Relaxed surfaces of PtMn2Te (I4/mmm)

Miller indices refer to the conventional cell with roughly a = 4.1 Å, c = 19.9 Å. A slab's termination, or an adsorbate's site, needn't be the most stable one. Unless it was free, the lattice is the bulk crystal's, which may come from another functional.

A (001) slab (8 Mn, 4 Pt and 4 Te atoms), relaxed in r2SCAN+rVV10:
16
Lattice="4.0153 0 0 0 4.0153 0 0 0 31.7106" pbc="T T F"
Te 0 0 7.127
Mn 2.008 0 8.976
Mn 0 2.008 8.976
Pt 0 0 10.79
Pt 2.008 2.008 10.788
Mn 2.008 0 12.598
Mn 0 2.008 12.598
Te 0 0 14.446
Te 2.008 2.008 17.265
Mn 2.008 0 19.112
Mn 0 2.008 19.112
Pt 0 0 20.923
Pt 2.008 2.008 20.92
Mn 2.008 0 22.734
Mn 0 2.008 22.734
Te 2.008 2.008 24.584
